Relaxed structures from a DFT study of the reaction Si3H8(g) → Si2H5* + SiH3* (dissociative adsorption; Si2H5 goes to the Si atom and SiH3 to the Ge atom) at neighbouring atoms of two dimers in one row (bare Si and bare Ge) on otherwise H-covered Si(001)-2×1

They can include metastable forms and reference structures, such as a clean host or a free molecule. Learned potentials proposed many of the starting structures, and made any amorphous part.

A slab (GeH54Si114), relaxed in r2SCAN+rVV10 with the first 64 atoms held:
169
Lattice="15.3748 0 0 0 15.3748 0 0 0 27.5" pbc="T T F"
H 1.922 0.789 6
H 5.766 0.789 6
H 9.609 0.789 6
H 13.453 0.789 6
H 1.922 3.055 6
H 5.766 3.055 6
H 9.609 3.055 6
H 13.453 3.055 6
H 1.922 4.633 6
H 5.766 4.633 6
H 9.609 4.633 6
H 13.453 4.633 6
H 1.922 6.899 6
H 5.766 6.899 6
H 9.609 6.899 6
H 13.453 6.899 6
H 1.922 8.476 6
H 5.766 8.476 6
H 9.609 8.476 6
H 13.453 8.476 6
H 1.922 10.742 6
H 5.766 10.742 6
H 9.609 10.742 6
H 13.453 10.742 6
H 1.922 12.32 6
H 5.766 12.32 6
H 9.609 12.32 6
H 13.453 12.32 6
H 1.922 14.586 6
H 5.766 14.586 6
H 9.609 14.586 6
H 13.453 14.586 6
Si 1.922 1.922 6.968
Si 5.766 1.922 6.968
Si 9.609 1.922 6.968
Si 13.453 1.922 6.968
Si 1.922 5.766 6.968
Si 5.766 5.766 6.968
Si 9.609 5.766 6.968
Si 13.453 5.766 6.968
Si 1.922 9.609 6.968
Si 5.766 9.609 6.968
Si 9.609 9.609 6.968
Si 13.453 9.609 6.968
Si 1.922 13.453 6.968
Si 5.766 13.453 6.968
Si 9.609 13.453 6.968
Si 13.453 13.453 6.968
Si 0 1.922 8.327
Si 3.844 1.922 8.327
Si 7.687 1.922 8.327
Si 11.531 1.922 8.327
Si 0 5.766 8.327
Si 3.844 5.766 8.327
Si 7.687 5.766 8.327
Si 11.531 5.766 8.327
Si 0 9.609 8.327
Si 3.844 9.609 8.327
Si 7.687 9.609 8.327
Si 11.531 9.609 8.327
Si 0 13.453 8.327
Si 3.844 13.453 8.327
Si 7.687 13.453 8.327
Si 11.531 13.453 8.327
Si 3.882 -0.001 9.688
Si 7.657 0 9.688
Si 11.56 0 9.687
Si 15.34 -0.001 9.685
Si 3.87 3.842 9.68
Si 7.65 3.845 9.682
Si 11.561 3.845 9.684
Si 15.34 3.843 9.683
Si 3.877 7.687 9.683
Si 7.657 7.687 9.684
Si 11.569 7.685 9.68
Si 15.345 7.687 9.683
Si 3.877 11.533 9.682
Si 7.654 11.531 9.686
Si 11.565 11.532 9.683
Si 15.342 11.532 9.685
Si 1.919 3.84 10.959
Si 9.602 3.837 10.959
Si 1.924 7.688 10.96
Si 9.616 7.699 10.954
Si 1.923 11.533 10.957
Si 9.612 11.548 10.956
Si 1.923 15.37 10.956
Si 9.608 15.362 10.968
Si 5.757 3.833 11.119
Si 13.451 3.838 11.123
Si 5.767 7.695 11.123
Si 13.455 7.693 11.123
Si 5.761 11.543 11.125
Si 13.454 11.538 11.125
Si 5.771 15.363 11.136
Si 13.45 15.368 11.126
Si 1.919 1.917 12.272
Si 9.606 1.917 12.276
Si 1.919 5.764 12.274
Si 9.616 5.773 12.267
Si 1.927 9.611 12.274
Si 9.628 9.622 12.267
Si 9.59 13.448 12.302
Si 1.924 13.451 12.278
Si 5.765 1.918 12.528
Si 13.448 1.916 12.525
Si 5.738 5.761 12.507
Si 13.458 5.765 12.514
Si 5.773 9.618 12.517
Si 13.455 9.616 12.522
Si 13.437 13.452 12.538
Si 5.798 13.449 12.553
Si 7.761 5.717 13.747
Si 7.803 9.777 13.739
Si 0.104 1.914 13.764
Si 3.732 1.914 13.765
Si 7.795 1.905 13.771
Si 11.419 1.908 13.769
Si 0.105 5.762 13.765
Si 3.726 5.758 13.777
Si 11.433 5.757 13.761
Si 0.11 9.616 13.762
Si 3.743 9.615 13.767
Si 11.434 9.668 13.77
Si 7.812 13.368 13.826
Si 11.408 13.43 13.784
Si 0.104 13.45 13.764
Si 3.745 13.45 13.763
Si 8.475 7.75 14.645
Si 10.857 7.711 14.938
Si 0.706 3.837 14.982
Si 3.112 3.83 14.986
Si 8.421 3.826 14.991
Si 10.826 3.838 14.984
Si 0.706 7.689 14.978
Si 3.112 7.691 14.976
Si 0.719 11.533 14.988
Si 3.129 11.534 14.988
Si 10.753 11.538 15.03
Si 8.389 15.346 14.98
Si 0.717 15.369 14.986
Si 3.125 15.367 14.986
Si 10.8 15.362 14.987
Ge 8.267 11.522 15.389
H 5.994 9.018 16.182
H 8.088 7.766 16.336
H 0.182 -0.001 16.38
H 3.659 0.002 16.38
H 7.872 0.015 16.382
H 11.337 0.009 16.381
H 0.173 3.841 16.378
H 3.633 3.823 16.386
H 7.885 3.857 16.385
H 11.352 3.854 16.382
H 0.181 7.688 16.376
H 3.622 7.688 16.383
H 11.2 7.691 16.392
H 0.184 11.526 16.382
H 3.666 11.526 16.383
H 11.458 11.521 16.351
H 5.571 5.506 16.714
Si 6.87 8.339 17.166
Si 5.958 6.311 17.898
H 9.319 9.991 18.314
H 6.981 5.589 18.694
H 4.768 6.584 18.741
Si 7.912 9.765 18.712
H 7.143 11.027 18.782
H 7.889 9.08 20.033

A slab (GeH54Si114), relaxed in r2SCAN+rVV10 with the first 64 atoms held:
169
Lattice="15.3748 0 0 0 15.3748 0 0 0 27.5" pbc="T T F"
H 1.922 0.789 6
H 5.766 0.789 6
H 9.609 0.789 6
H 13.453 0.789 6
H 1.922 3.055 6
H 5.766 3.055 6
H 9.609 3.055 6
H 13.453 3.055 6
H 1.922 4.633 6
H 5.766 4.633 6
H 9.609 4.633 6
H 13.453 4.633 6
H 1.922 6.899 6
H 5.766 6.899 6
H 9.609 6.899 6
H 13.453 6.899 6
H 1.922 8.476 6
H 5.766 8.476 6
H 9.609 8.476 6
H 13.453 8.476 6
H 1.922 10.742 6
H 5.766 10.742 6
H 9.609 10.742 6
H 13.453 10.742 6
H 1.922 12.32 6
H 5.766 12.32 6
H 9.609 12.32 6
H 13.453 12.32 6
H 1.922 14.586 6
H 5.766 14.586 6
H 9.609 14.586 6
H 13.453 14.586 6
Si 1.922 1.922 6.968
Si 5.766 1.922 6.968
Si 9.609 1.922 6.968
Si 13.453 1.922 6.968
Si 1.922 5.766 6.968
Si 5.766 5.766 6.968
Si 9.609 5.766 6.968
Si 13.453 5.766 6.968
Si 1.922 9.609 6.968
Si 5.766 9.609 6.968
Si 9.609 9.609 6.968
Si 13.453 9.609 6.968
Si 1.922 13.453 6.968
Si 5.766 13.453 6.968
Si 9.609 13.453 6.968
Si 13.453 13.453 6.968
Si 0 1.922 8.327
Si 3.844 1.922 8.327
Si 7.687 1.922 8.327
Si 11.531 1.922 8.327
Si 0 5.766 8.327
Si 3.844 5.766 8.327
Si 7.687 5.766 8.327
Si 11.531 5.766 8.327
Si 0 9.609 8.327
Si 3.844 9.609 8.327
Si 7.687 9.609 8.327
Si 11.531 9.609 8.327
Si 0 13.453 8.327
Si 3.844 13.453 8.327
Si 7.687 13.453 8.327
Si 11.531 13.453 8.327
Si 3.883 -0.001 9.689
Si 7.657 0 9.689
Si 11.559 0 9.686
Si 15.34 0.001 9.684
Si 3.871 3.842 9.679
Si 7.651 3.844 9.681
Si 11.564 3.844 9.683
Si 15.341 3.843 9.681
Si 3.878 7.688 9.683
Si 7.658 7.688 9.685
Si 11.568 7.686 9.68
Si 15.345 7.688 9.683
Si 3.876 11.533 9.683
Si 7.652 11.53 9.687
Si 11.559 11.53 9.688
Si 15.341 11.532 9.684
Si 1.922 0 10.954
Si 1.919 3.841 10.957
Si 9.605 3.831 10.954
Si 1.925 7.692 10.959
Si 9.616 7.699 10.957
Si 1.922 11.534 10.957
Si 9.604 11.54 10.966
Si 9.608 15.358 10.969
Si 5.759 3.833 11.117
Si 13.454 3.837 11.122
Si 5.767 7.699 11.125
Si 13.456 7.691 11.121
Si 5.759 11.544 11.127
Si 13.453 11.538 11.123
Si 5.772 15.362 11.138
Si 13.45 15.372 11.123
Si 1.921 1.92 12.273
Si 9.607 1.914 12.276
Si 1.919 5.765 12.268
Si 9.621 5.766 12.26
Si 1.926 9.614 12.278
Si 9.618 9.612 12.289
Si 9.587 13.445 12.305
Si 1.921 13.456 12.273
Si 5.767 1.919 12.529
Si 13.45 1.918 12.526
Si 5.741 5.762 12.502
Si 13.464 5.763 12.513
Si 5.766 9.622 12.524
Si 13.456 9.614 12.518
Si 13.435 13.456 12.531
Si 5.799 13.448 12.557
Si 7.767 5.714 13.737
Si 0.107 1.919 13.765
Si 3.734 1.919 13.767
Si 7.796 1.907 13.773
Si 11.421 1.908 13.769
Si 0.11 5.764 13.766
Si 3.728 5.762 13.765
Si 11.439 5.752 13.754
Si 0.107 9.613 13.761
Si 3.739 9.622 13.777
Si 11.441 9.666 13.771
Si 7.783 9.776 13.772
Si 7.814 13.365 13.835
Si 11.41 13.431 13.78
Si 0.099 13.457 13.757
Si 3.74 13.456 13.758
Si 8.484 7.743 14.627
Si 10.859 7.706 14.927
Si 0.715 3.841 14.985
Si 3.123 3.84 14.985
Si 8.421 3.829 14.991
Si 10.826 3.839 14.985
Si 0.714 7.691 14.98
Si 3.122 7.688 14.977
Si 0.702 11.539 14.979
Si 3.106 11.548 14.984
Si 10.768 11.539 15.03
Si 8.391 15.347 14.983
Si 0.716 15.372 14.984
Si 3.124 15.37 14.984
Si 10.802 15.362 14.987
Ge 8.286 11.524 15.408
H 8.058 7.91 16.307
H 11.478 11.524 16.347
H 0.18 -0.001 16.378
H 3.658 -0.001 16.379
H 7.877 0.018 16.386
H 11.341 0.007 16.38
H 0.181 3.846 16.379
H 3.66 3.849 16.379
H 7.877 3.869 16.382
H 11.354 3.857 16.382
H 0.186 7.686 16.377
H 3.648 7.661 16.377
H 11.19 7.68 16.385
H 5.436 9.833 16.381
H 0.167 11.535 16.373
H 3.612 11.572 16.389
H 6.687 6.43 17.546
Si 7.353 7.751 17.694
Si 5.836 9.532 17.774
H 6.46 10.7 18.433
H 4.652 9.078 18.55
H 10.015 6.51 18.863
H 9.95 8.94 18.993
Si 9.171 7.691 19.161
H 8.66 7.601 20.553

A slab (GeH54Si114), relaxed in r2SCAN+rVV10 with the first 64 atoms held:
169
Lattice="15.3748 0 0 0 15.3748 0 0 0 27.5" pbc="T T F"
H 1.922 0.789 6
H 5.766 0.789 6
H 9.609 0.789 6
H 13.453 0.789 6
H 1.922 3.055 6
H 5.766 3.055 6
H 9.609 3.055 6
H 13.453 3.055 6
H 1.922 4.633 6
H 5.766 4.633 6
H 9.609 4.633 6
H 13.453 4.633 6
H 1.922 6.899 6
H 5.766 6.899 6
H 9.609 6.899 6
H 13.453 6.899 6
H 1.922 8.476 6
H 5.766 8.476 6
H 9.609 8.476 6
H 13.453 8.476 6
H 1.922 10.742 6
H 5.766 10.742 6
H 9.609 10.742 6
H 13.453 10.742 6
H 1.922 12.32 6
H 5.766 12.32 6
H 9.609 12.32 6
H 13.453 12.32 6
H 1.922 14.586 6
H 5.766 14.586 6
H 9.609 14.586 6
H 13.453 14.586 6
Si 1.922 1.922 6.968
Si 5.766 1.922 6.968
Si 9.609 1.922 6.968
Si 13.453 1.922 6.968
Si 1.922 5.766 6.968
Si 5.766 5.766 6.968
Si 9.609 5.766 6.968
Si 13.453 5.766 6.968
Si 1.922 9.609 6.968
Si 5.766 9.609 6.968
Si 9.609 9.609 6.968
Si 13.453 9.609 6.968
Si 1.922 13.453 6.968
Si 5.766 13.453 6.968
Si 9.609 13.453 6.968
Si 13.453 13.453 6.968
Si 0 1.922 8.327
Si 3.844 1.922 8.327
Si 7.687 1.922 8.327
Si 11.531 1.922 8.327
Si 0 5.766 8.327
Si 3.844 5.766 8.327
Si 7.687 5.766 8.327
Si 11.531 5.766 8.327
Si 0 9.609 8.327
Si 3.844 9.609 8.327
Si 7.687 9.609 8.327
Si 11.531 9.609 8.327
Si 0 13.453 8.327
Si 3.844 13.453 8.327
Si 7.687 13.453 8.327
Si 11.531 13.453 8.327
Si 3.882 -0.001 9.688
Si 7.657 0 9.688
Si 11.56 0 9.686
Si 15.341 0 9.684
Si 3.872 3.843 9.68
Si 7.651 3.844 9.681
Si 11.563 3.845 9.684
Si 15.341 3.842 9.68
Si 3.878 7.688 9.683
Si 7.658 7.688 9.684
Si 11.568 7.686 9.68
Si 15.345 7.688 9.682
Si 3.877 11.533 9.684
Si 7.653 11.53 9.687
Si 11.559 11.53 9.688
Si 15.341 11.532 9.684
Si 1.919 3.84 10.955
Si 9.604 3.833 10.957
Si 1.924 7.691 10.958
Si 9.616 7.7 10.956
Si 1.922 11.535 10.956
Si 9.605 11.539 10.967
Si 1.923 15.373 10.956
Si 9.609 15.36 10.967
Si 5.76 3.833 11.117
Si 13.454 3.837 11.122
Si 5.768 7.699 11.124
Si 13.456 7.691 11.121
Si 5.761 11.543 11.128
Si 13.453 11.538 11.124
Si 5.771 15.363 11.136
Si 13.451 15.371 11.124
Si 1.921 1.92 12.273
Si 9.608 1.914 12.276
Si 1.917 5.764 12.266
Si 9.623 5.771 12.261
Si 1.924 9.614 12.274
Si 9.618 9.612 12.289
Si 9.59 13.447 12.301
Si 1.922 13.454 12.276
Si 5.766 1.919 12.528
Si 13.45 1.918 12.526
Si 5.743 5.763 12.502
Si 13.465 5.763 12.512
Si 5.771 9.62 12.526
Si 13.455 9.614 12.52
Si 13.437 13.456 12.532
Si 5.797 13.449 12.555
Si 7.769 5.713 13.738
Si 0.107 1.919 13.765
Si 3.734 1.919 13.766
Si 7.796 1.906 13.771
Si 11.421 1.908 13.77
Si 0.11 5.763 13.765
Si 3.727 5.759 13.759
Si 11.44 5.751 13.753
Si 0.107 9.614 13.761
Si 3.739 9.622 13.77
Si 11.439 9.664 13.773
Si 7.789 9.77 13.777
Si 7.814 13.371 13.825
Si 11.411 13.432 13.779
Si 0.1 13.456 13.76
Si 3.742 13.454 13.763
Si 8.49 7.738 14.654
Si 10.87 7.702 14.935
Si 0.716 3.841 14.985
Si 3.123 3.84 14.985
Si 8.421 3.827 14.99
Si 10.826 3.839 14.984
Si 0.713 7.69 14.979
Si 3.119 7.688 14.964
Si 0.705 11.537 14.982
Si 3.11 11.543 14.986
Si 10.767 11.54 15.027
Si 8.39 15.347 14.981
Si 0.716 15.372 14.985
Si 3.124 15.372 14.985
Si 10.801 15.362 14.987
Ge 8.287 11.536 15.396
H 5.494 9.706 16.232
H 7.877 7.67 16.297
H 11.472 11.526 16.348
H 0.18 0 16.379
H 3.655 0.006 16.38
H 7.873 0.013 16.383
H 11.339 0.007 16.38
H 0.181 3.846 16.38
H 3.661 3.852 16.379
H 7.875 3.869 16.38
H 11.351 3.861 16.382
H 0.192 7.686 16.379
H 3.653 7.659 16.36
H 11.224 7.67 16.386
H 0.171 11.531 16.377
H 3.623 11.551 16.39
Si 7.887 8.422 17.675
H 9.18 9.134 17.735
Si 5.912 9.672 17.656
H 6.228 11.037 18.143
H 7.921 7.234 18.566
H 2.943 9.132 18.7
H 4.343 7.159 18.831
Si 4.305 8.631 19.012
H 4.625 8.941 20.43

A slab (GeH54Si114), relaxed in r2SCAN+rVV10 with the first 64 atoms held:
169
Lattice="15.3748 0 0 0 15.3748 0 0 0 27.5" pbc="T T F"
H 1.922 0.789 6
H 5.766 0.789 6
H 9.609 0.789 6
H 13.453 0.789 6
H 1.922 3.055 6
H 5.766 3.055 6
H 9.609 3.055 6
H 13.453 3.055 6
H 1.922 4.633 6
H 5.766 4.633 6
H 9.609 4.633 6
H 13.453 4.633 6
H 1.922 6.899 6
H 5.766 6.899 6
H 9.609 6.899 6
H 13.453 6.899 6
H 1.922 8.476 6
H 5.766 8.476 6
H 9.609 8.476 6
H 13.453 8.476 6
H 1.922 10.742 6
H 5.766 10.742 6
H 9.609 10.742 6
H 13.453 10.742 6
H 1.922 12.32 6
H 5.766 12.32 6
H 9.609 12.32 6
H 13.453 12.32 6
H 1.922 14.586 6
H 5.766 14.586 6
H 9.609 14.586 6
H 13.453 14.586 6
Si 1.922 1.922 6.968
Si 5.766 1.922 6.968
Si 9.609 1.922 6.968
Si 13.453 1.922 6.968
Si 1.922 5.766 6.968
Si 5.766 5.766 6.968
Si 9.609 5.766 6.968
Si 13.453 5.766 6.968
Si 1.922 9.609 6.968
Si 5.766 9.609 6.968
Si 9.609 9.609 6.968
Si 13.453 9.609 6.968
Si 1.922 13.453 6.968
Si 5.766 13.453 6.968
Si 9.609 13.453 6.968
Si 13.453 13.453 6.968
Si 0 1.922 8.327
Si 3.844 1.922 8.327
Si 7.687 1.922 8.327
Si 11.531 1.922 8.327
Si 0 5.766 8.327
Si 3.844 5.766 8.327
Si 7.687 5.766 8.327
Si 11.531 5.766 8.327
Si 0 9.609 8.327
Si 3.844 9.609 8.327
Si 7.687 9.609 8.327
Si 11.531 9.609 8.327
Si 0 13.453 8.327
Si 3.844 13.453 8.327
Si 7.687 13.453 8.327
Si 11.531 13.453 8.327
Si 3.875 0.001 9.682
Si 7.656 0 9.684
Si 11.566 0 9.682
Si 15.343 0.001 9.682
Si 3.875 3.843 9.682
Si 7.654 3.844 9.683
Si 11.566 3.843 9.68
Si 15.343 3.843 9.682
Si 3.875 7.687 9.683
Si 7.657 7.689 9.688
Si 11.56 7.688 9.687
Si 15.342 7.687 9.683
Si 3.877 11.531 9.685
Si 7.656 11.53 9.688
Si 11.56 11.53 9.687
Si 15.341 11.531 9.684
Si 1.922 0 10.957
Si 9.612 0 10.956
Si 1.921 3.843 10.957
Si 9.612 3.843 10.952
Si 1.921 7.688 10.958
Si 9.607 7.695 10.972
Si 1.922 11.531 10.958
Si 9.607 11.528 10.971
Si 5.764 0.003 11.122
Si 13.456 0.002 11.121
Si 5.763 3.842 11.123
Si 13.455 3.841 11.12
Si 5.763 7.686 11.124
Si 13.453 7.687 11.124
Si 5.765 11.529 11.129
Si 13.453 11.533 11.125
Si 1.922 1.922 12.274
Si 9.611 1.923 12.269
Si 1.919 5.764 12.272
Si 9.611 5.765 12.272
Si 1.922 9.609 12.276
Si 9.62 9.614 12.308
Si 1.92 13.453 12.272
Si 9.613 13.452 12.278
Si 5.765 1.923 12.527
Si 13.453 1.922 12.525
Si 5.758 5.764 12.523
Si 13.454 5.76 12.519
Si 5.753 9.604 12.53
Si 13.457 9.609 12.524
Si 5.76 13.457 12.522
Si 13.456 13.458 12.522
Si 0.109 1.921 13.766
Si 3.734 1.922 13.768
Si 7.798 1.927 13.762
Si 11.422 1.922 13.764
Si 7.787 5.748 13.758
Si 0.104 5.762 13.762
Si 3.73 5.763 13.767
Si 11.428 5.761 13.759
Si 0.108 9.611 13.765
Si 3.729 9.606 13.778
Si 7.77 9.59 13.78
Si 11.446 9.612 13.786
Si 0.108 13.454 13.766
Si 3.732 13.455 13.764
Si 7.786 13.479 13.756
Si 11.431 13.457 13.766
Si 8.434 7.671 14.915
Si 0.717 0 14.987
Si 3.125 0 14.987
Si 8.404 0.011 14.983
Si 10.812 0.002 14.986
Si 0.715 3.843 14.986
Si 3.123 3.843 14.988
Si 8.406 3.841 14.986
Si 10.815 3.844 14.985
Si 0.703 7.685 14.981
Si 3.107 7.681 14.985
Si 10.828 7.679 14.981
Si 0.715 11.532 14.987
Si 3.123 11.535 14.986
Ge 8.402 11.538 15.015
Si 10.858 11.54 14.996
H 5.83 9.576 16.079
H 0.181 0 16.38
H 7.866 0.009 16.376
H 11.347 0.006 16.38
H 0.178 3.844 16.379
H 3.659 3.846 16.381
H 7.869 3.841 16.379
H 11.351 3.845 16.378
H 0.169 7.684 16.376
H 3.619 7.665 16.386
H 11.34 7.659 16.383
H 0.18 11.532 16.381
H 3.662 11.552 16.378
H 11.394 11.554 16.388
H 3.661 15.373 16.38
H 9.3 9.572 17.214
H 6.043 7.596 17.45
Si 6.113 9.083 17.456
Si 8.22 9.767 18.218
H 3.108 9.586 18.446
H 8.199 11.191 18.639
Si 4.479 9.924 18.909
H 4.6 11.402 19
H 8.549 8.938 19.409
H 4.678 9.351 20.266
